Relaxed surfaces of CrMoO4 (C2/m)

Miller indices refer to the conventional cell with roughly a = 12.3 Å, b = 3.8 Å, c = 6.5 Å, beta = 107.5°. A slab's termination, or an adsorbate's site, needn't be the most stable one. Unless it was free, the lattice is the bulk crystal's, which may come from another functional.

A (110) slab (8 Cr, 8 Mo and 32 O atoms), relaxed in r2SCAN+U with the first 18 atoms held:
48
Lattice="7.7092 0 0 0.1149 10.2669 0 0 0 21.0387" pbc="T T F"
O 4.139 1.808 6.005
O 0.343 6.941 6.005
Cr 5.06 0.268 6.621
O 6.852 1.287 6.594
O 7.37 4.265 6.551
Cr 1.263 5.401 6.621
O 3.055 6.421 6.593
O 3.572 9.399 6.551
O 2.036 3.589 6.696
O 5.946 8.723 6.693
Mo 0.327 2.472 7.145
Mo 4.24 7.606 7.145
Mo 7.482 7.761 7.55
Mo 3.569 2.629 7.55
O 1.847 1.411 7.781
O 5.759 6.545 7.78
O 4.83 3.817 7.883
O 1.033 8.95 7.882
Cr 6.488 4.802 8.204
Cr 2.691 9.935 8.204
O 4.295 0.832 8.32
O 0.498 5.966 8.319
O 7.431 3.14 8.778
O 3.634 8.274 8.778
O 3.173 2.761 9.756
O 7.089 7.896 9.757
O 6.312 5.07 10.214
O 2.514 10.204 10.216
Cr 4.116 1.1 10.331
Cr 0.321 6.234 10.329
O 5.773 2.086 10.653
O 1.98 7.218 10.651
O 1.05 4.492 10.755
O 4.961 9.625 10.756
Mo 7.037 3.272 10.983
Mo 3.24 8.408 10.986
Mo 2.569 3.431 11.389
Mo 6.482 8.563 11.389
O 0.861 2.312 11.838
O 4.773 7.446 11.839
Cr 1.632 0.501 11.913
O 3.757 4.611 11.938
Cr 5.549 5.635 11.912
O 7.664 9.749 11.942
O 3.235 1.637 11.984
O 7.15 6.771 11.983
O 6.471 4.095 12.528
O 2.666 9.226 12.53

A (110) slab with O added as an adsorbate (8 Cr, 8 Mo and 33 O atoms, net moment 2 μB), relaxed in r2SCAN+U with the first 18 atoms held:
49
Lattice="7.7092 0 0 0.1149 10.2669 0 0 0 21.0387" pbc="T T F"
O 4.139 1.808 6.005
O 0.343 6.941 6.005
Cr 5.06 0.268 6.621
O 6.852 1.287 6.594
O 7.37 4.265 6.551
Cr 1.263 5.401 6.621
O 3.055 6.421 6.593
O 3.572 9.399 6.551
O 2.036 3.589 6.696
O 5.946 8.723 6.693
Mo 0.327 2.472 7.145
Mo 4.24 7.606 7.145
Mo 7.482 7.761 7.55
Mo 3.569 2.629 7.55
O 1.847 1.411 7.781
O 5.759 6.545 7.78
O 4.83 3.817 7.883
O 1.033 8.95 7.882
Cr 6.489 4.801 8.201
Cr 2.679 9.953 8.184
O 4.311 0.83 8.308
O 0.492 5.954 8.306
O 7.446 3.142 8.775
O 3.606 8.299 8.794
O 7.032 7.843 9.745
O 3.238 2.742 9.757
O 6.317 5.012 10.214
O 2.63 10.215 10.156
Cr 4.204 1.083 10.322
Cr 0.254 6.262 10.304
O 1.902 7.261 10.573
O 5.856 2.061 10.65
O 1.098 4.479 10.749
O 5.067 9.573 10.745
Mo 3.292 8.285 10.869
Mo 7.114 3.255 10.974
O 4.543 7.118 11.34
Mo 2.619 3.403 11.386
Mo 6.528 8.67 11.571
O 0.176 9.804 11.665
Cr 1.74 0.497 11.824
O 0.949 2.26 11.816
Cr 5.581 5.547 11.908
O 3.333 1.612 11.974
O 3.808 4.538 12.015
O 7.109 6.769 11.959
O 2.79 9.107 12.355
O 6.568 4.067 12.537
O 5.935 8.663 13.158

A (110) slab with O2H added as an adsorbate (8 Cr, 1 H, 8 Mo and 34 O atoms, net moment 1 μB), relaxed in r2SCAN+U with the first 18 atoms held:
51
Lattice="7.7092 0 0 0.1149 10.2669 0 0 0 21.0387" pbc="T T F"
O 4.139 1.808 6.005
O 0.343 6.941 6.005
Cr 5.06 0.268 6.621
O 6.852 1.287 6.594
O 7.37 4.265 6.551
Cr 1.263 5.401 6.621
O 3.055 6.421 6.593
O 3.572 9.399 6.551
O 2.036 3.589 6.696
O 5.946 8.723 6.693
Mo 0.327 2.472 7.145
Mo 4.24 7.606 7.145
Mo 7.482 7.761 7.55
Mo 3.569 2.629 7.55
O 1.847 1.411 7.781
O 5.759 6.545 7.78
O 4.83 3.817 7.883
O 1.033 8.95 7.882
Cr 6.482 4.785 8.214
Cr 2.705 9.948 8.199
O 4.318 0.834 8.326
O 0.482 5.976 8.321
O 7.424 3.13 8.775
O 3.632 8.295 8.785
O 3.17 2.741 9.768
O 7.034 7.974 9.85
O 2.651 10.136 10.142
O 6.269 5.039 10.217
Cr 0.235 6.219 10.318
Cr 4.123 1.113 10.369
O 1.866 7.24 10.578
O 5.787 2.107 10.698
O 1.019 4.504 10.744
Mo 3.188 8.346 10.884
Mo 7.034 3.304 11.048
O 5.078 9.667 10.958
O 4.59 7.227 11.181
Mo 2.551 3.403 11.413
Mo 6.458 8.58 11.511
O 0.864 2.379 11.947
Cr 5.475 5.636 11.941
O 3.263 1.653 12.007
O 3.697 4.602 12.009
O 7.099 6.748 11.959
O 7.702 9.703 12.001
Cr 1.584 0.535 12.168
O 2.745 9.044 12.422
O 6.446 4.133 12.587
O 5.698 8.25 13.353
O 5.286 6.909 13.691
H 5.97 6.663 14.333

A (110) slab with O2H added as an adsorbate (8 Cr, 1 H, 8 Mo and 34 O atoms, net moment 1 μB), relaxed in r2SCAN+U with the first 18 atoms held:
51
Lattice="7.7092 0 0 0.1149 10.2669 0 0 0 21.0387" pbc="T T F"
O 4.139 1.808 6.005
O 0.343 6.941 6.005
Cr 5.06 0.268 6.621
O 6.852 1.287 6.594
O 7.37 4.265 6.551
Cr 1.263 5.401 6.621
O 3.055 6.421 6.593
O 3.572 9.399 6.551
O 2.036 3.589 6.696
O 5.946 8.723 6.693
Mo 0.327 2.472 7.145
Mo 4.24 7.606 7.145
Mo 7.482 7.761 7.55
Mo 3.569 2.629 7.55
O 1.847 1.411 7.781
O 5.759 6.545 7.78
O 4.83 3.817 7.883
O 1.033 8.95 7.882
Cr 6.484 4.787 8.218
Cr 2.692 9.952 8.195
O 4.308 0.829 8.326
O 0.489 5.97 8.316
O 7.428 3.127 8.776
O 3.641 8.308 8.779
O 3.19 2.75 9.769
O 7.055 7.93 9.814
O 6.28 5.017 10.22
O 2.573 10.207 10.188
Cr 0.258 6.2 10.317
Cr 4.145 1.113 10.351
O 5.786 2.092 10.689
O 1.884 7.169 10.656
O 1.037 4.476 10.751
Mo 3.186 8.315 10.874
O 5.077 9.663 10.896
Mo 7.04 3.284 11.037
O 4.718 7.239 11.21
Mo 2.562 3.406 11.407
Mo 6.448 8.558 11.454
O 7.737 9.703 11.839
Cr 1.676 0.465 11.889
O 0.884 2.293 11.875
Cr 5.515 5.654 11.949
O 7.142 6.737 11.947
O 3.261 1.617 11.993
O 3.718 4.58 12.011
O 2.706 9.158 12.446
O 6.49 4.112 12.584
O 5.834 8.29 13.346
O 5.385 6.973 13.712
H 6.092 6.717 14.327

A (110) slab with O2H added as an adsorbate (8 Cr, 1 H, 8 Mo and 34 O atoms, net moment 1 μB), relaxed in r2SCAN+U with the first 18 atoms held:
51
Lattice="7.7092 0 0 0.1149 10.2669 0 0 0 21.0387" pbc="T T F"
O 4.139 1.808 6.005
O 0.343 6.941 6.005
Cr 5.06 0.268 6.621
O 6.852 1.287 6.594
O 7.37 4.265 6.551
Cr 1.263 5.401 6.621
O 3.055 6.421 6.593
O 3.572 9.399 6.551
O 2.036 3.589 6.696
O 5.946 8.723 6.693
Mo 0.327 2.472 7.145
Mo 4.24 7.606 7.145
Mo 7.482 7.761 7.55
Mo 3.569 2.629 7.55
O 1.847 1.411 7.781
O 5.759 6.545 7.78
O 4.83 3.817 7.883
O 1.033 8.95 7.882
Cr 6.491 4.796 8.211
Cr 2.688 9.949 8.193
O 4.304 0.829 8.311
O 0.489 5.975 8.323
O 7.443 3.14 8.773
O 3.612 8.278 8.772
O 3.214 2.743 9.758
O 7.036 7.893 9.864
O 6.308 5.028 10.219
O 2.594 10.217 10.188
Cr 4.184 1.094 10.322
Cr 0.261 6.232 10.357
O 5.835 2.062 10.643
O 1.903 7.22 10.662
O 5.083 9.585 10.68
O 1.066 4.482 10.754
Mo 3.236 8.328 10.866
Mo 7.083 3.259 11.005
Mo 2.591 3.406 11.389
O 4.682 7.27 11.524
Mo 6.483 8.629 11.52
O 0.137 9.731 11.715
O 0.925 2.279 11.848
Cr 1.753 0.481 11.894
Cr 5.531 5.595 11.903
O 3.329 1.629 11.987
O 3.757 4.576 11.985
O 7.117 6.746 12.002
O 6.499 4.064 12.542
O 2.894 9.232 12.478
H 4.602 9.483 13.256
O 5.575 9.677 13.333
O 6.193 8.387 13.433

A (110) slab with O2H added as an adsorbate (8 Cr, 1 H, 8 Mo and 34 O atoms, net moment 1 μB), relaxed in r2SCAN+U with the first 18 atoms held:
51
Lattice="7.7092 0 0 0.1149 10.2669 0 0 0 21.0387" pbc="T T F"
O 4.139 1.808 6.005
O 0.343 6.941 6.005
Cr 5.06 0.268 6.621
O 6.852 1.287 6.594
O 7.37 4.265 6.551
Cr 1.263 5.401 6.621
O 3.055 6.421 6.593
O 3.572 9.399 6.551
O 2.036 3.589 6.696
O 5.946 8.723 6.693
Mo 0.327 2.472 7.145
Mo 4.24 7.606 7.145
Mo 7.482 7.761 7.55
Mo 3.569 2.629 7.55
O 1.847 1.411 7.781
O 5.759 6.545 7.78
O 4.83 3.817 7.883
O 1.033 8.95 7.882
Cr 6.484 4.806 8.204
Cr 2.686 9.937 8.193
O 4.304 0.833 8.322
O 0.497 5.953 8.309
O 7.427 3.144 8.812
O 3.623 8.295 8.756
O 7.065 7.892 9.746
O 3.212 2.751 9.752
O 6.346 4.981 10.203
O 2.555 10.214 10.182
Cr 0.306 6.269 10.292
Cr 4.119 1.06 10.356
O 1.924 7.237 10.607
O 5.787 2.076 10.671
O 1.078 4.501 10.825
O 4.976 9.625 10.844
Mo 3.28 8.339 10.895
Mo 7.067 3.232 10.985
O 4.753 7.152 11.123
Mo 2.607 3.464 11.349
O 0.778 2.19 11.545
Mo 6.509 8.532 11.511
Cr 1.672 0.397 11.882
O 3.838 4.574 11.907
Cr 5.558 5.681 11.913
O 7.763 9.705 11.912
O 3.199 1.657 11.989
O 7.203 6.716 11.964
O 6.526 3.983 12.48
O 2.693 9.131 12.468
O 5.53 8.272 13.294
O 5.338 6.861 13.667
H 6.135 6.71 14.199

A (110) slab with O2H added as an adsorbate (8 Cr, 1 H, 8 Mo and 34 O atoms, net moment 1 μB), relaxed in r2SCAN+U with the first 18 atoms held:
51
Lattice="7.7092 0 0 0.1149 10.2669 0 0 0 21.0387" pbc="T T F"
O 4.139 1.808 6.005
O 0.343 6.941 6.005
Cr 5.06 0.268 6.621
O 6.852 1.287 6.594
O 7.37 4.265 6.551
Cr 1.263 5.401 6.621
O 3.055 6.421 6.593
O 3.572 9.399 6.551
O 2.036 3.589 6.696
O 5.946 8.723 6.693
Mo 0.327 2.472 7.145
Mo 4.24 7.606 7.145
Mo 7.482 7.761 7.55
Mo 3.569 2.629 7.55
O 1.847 1.411 7.781
O 5.759 6.545 7.78
O 4.83 3.817 7.883
O 1.033 8.95 7.882
Cr 6.493 4.805 8.216
Cr 2.683 9.937 8.201
O 4.3 0.843 8.343
O 0.496 5.954 8.317
O 7.458 3.147 8.797
O 3.618 8.296 8.759
O 3.146 2.861 9.727
O 7.036 7.89 9.753
O 6.316 5.014 10.224
O 2.539 10.251 10.195
Cr 0.272 6.287 10.309
Cr 4.126 1.053 10.369
O 1.886 7.257 10.608
O 5.747 2.067 10.687
O 1.141 4.506 10.845
Mo 3.245 8.349 10.917
O 4.943 9.651 10.862
Mo 6.992 3.264 10.989
O 4.707 7.179 11.169
Mo 2.537 3.385 11.313
Mo 6.483 8.539 11.524
O 0.862 2.294 11.782
Cr 1.623 0.438 11.903
O 7.722 9.739 11.883
O 3.181 1.688 12.02
O 3.717 4.496 11.977
Cr 5.547 5.666 11.966
O 7.179 6.74 11.975
O 2.632 9.145 12.473
O 6.522 4.089 12.557
O 5.537 8.284 13.326
O 5.369 6.881 13.712
H 6.18 6.725 14.223

A (110) slab with O2H added as an adsorbate (8 Cr, 1 H, 8 Mo and 34 O atoms, net moment 1 μB), relaxed in r2SCAN+U with the first 18 atoms held:
51
Lattice="7.7092 0 0 0.1149 10.2669 0 0 0 21.0387" pbc="T T F"
O 4.139 1.808 6.005
O 0.343 6.941 6.005
Cr 5.06 0.268 6.621
O 6.852 1.287 6.594
O 7.37 4.265 6.551
Cr 1.263 5.401 6.621
O 3.055 6.421 6.593
O 3.572 9.399 6.551
O 2.036 3.589 6.696
O 5.946 8.723 6.693
Mo 0.327 2.472 7.145
Mo 4.24 7.606 7.145
Mo 7.482 7.761 7.55
Mo 3.569 2.629 7.55
O 1.847 1.411 7.781
O 5.759 6.545 7.78
O 4.83 3.817 7.883
O 1.033 8.95 7.882
Cr 6.488 4.791 8.217
Cr 2.683 9.957 8.188
O 4.314 0.825 8.312
O 0.492 5.958 8.304
O 7.44 3.132 8.778
O 3.614 8.314 8.782
O 3.255 2.722 9.767
O 7.042 7.874 9.759
O 6.332 5 10.231
O 2.612 10.202 10.168
Cr 4.214 1.047 10.343
Cr 0.303 6.228 10.287
O 1.922 7.255 10.533
O 5.862 2.052 10.697
O 1.116 4.467 10.747
O 5.028 9.549 10.825
Mo 3.326 8.278 10.863
Mo 7.107 3.264 11.004
O 4.568 7.053 11.182
Mo 2.636 3.385 11.396
Mo 6.609 8.564 11.523
O 0.955 2.244 11.827
Cr 1.745 0.473 11.855
O 0.131 9.751 11.895
O 3.331 1.58 11.991
O 3.822 4.513 12.027
Cr 5.605 5.598 11.979
O 7.214 6.735 11.958
O 2.764 9.052 12.36
O 6.608 4.089 12.579
O 5.555 8.262 13.235
O 5.433 6.878 13.702
H 6.269 6.758 14.181

A (110) slab (8 Cr, 8 Mo and 32 O atoms), relaxed in r2SCAN+U with the first 18 atoms held:
48
Lattice="7.7092 0 0 0.1149 10.2669 0 0 0 21.0387" pbc="T T F"
O 4.139 1.808 6.005
O 0.343 6.941 6.005
Cr 5.06 0.268 6.621
O 6.852 1.287 6.594
O 7.37 4.265 6.551
Cr 1.263 5.401 6.621
O 3.055 6.421 6.593
O 3.572 9.399 6.551
O 2.036 3.589 6.696
O 5.946 8.723 6.693
Mo 0.327 2.472 7.145
Mo 4.24 7.606 7.145
Mo 7.482 7.761 7.55
Mo 3.569 2.629 7.55
O 1.847 1.411 7.781
O 5.759 6.545 7.78
O 4.83 3.817 7.883
O 1.033 8.95 7.882
Cr 6.488 4.802 8.196
Cr 2.681 9.948 8.193
O 4.305 0.829 8.314
O 0.494 5.951 8.312
O 7.441 3.142 8.776
O 3.618 8.297 8.802
O 7.057 7.843 9.683
O 3.215 2.755 9.753
O 6.313 5.029 10.207
O 2.576 10.216 10.17
Cr 4.163 1.082 10.335
Cr 0.267 6.247 10.311
O 1.892 7.285 10.585
O 5.831 2.062 10.65
O 1.079 4.495 10.759
O 4.97 9.605 10.845
Mo 3.281 8.325 10.916
Mo 7.087 3.257 10.968
Mo 2.603 3.409 11.386
O 4.522 7.154 11.421
Mo 6.612 8.673 11.396
O 0.922 2.286 11.811
Cr 1.675 0.501 11.855
Cr 5.558 5.557 11.892
O 3.302 1.631 11.981
O 3.788 4.553 12.015
O 7.065 6.808 11.979
O 7.812 9.882 11.988
O 2.724 9.109 12.403
O 6.538 4.078 12.53
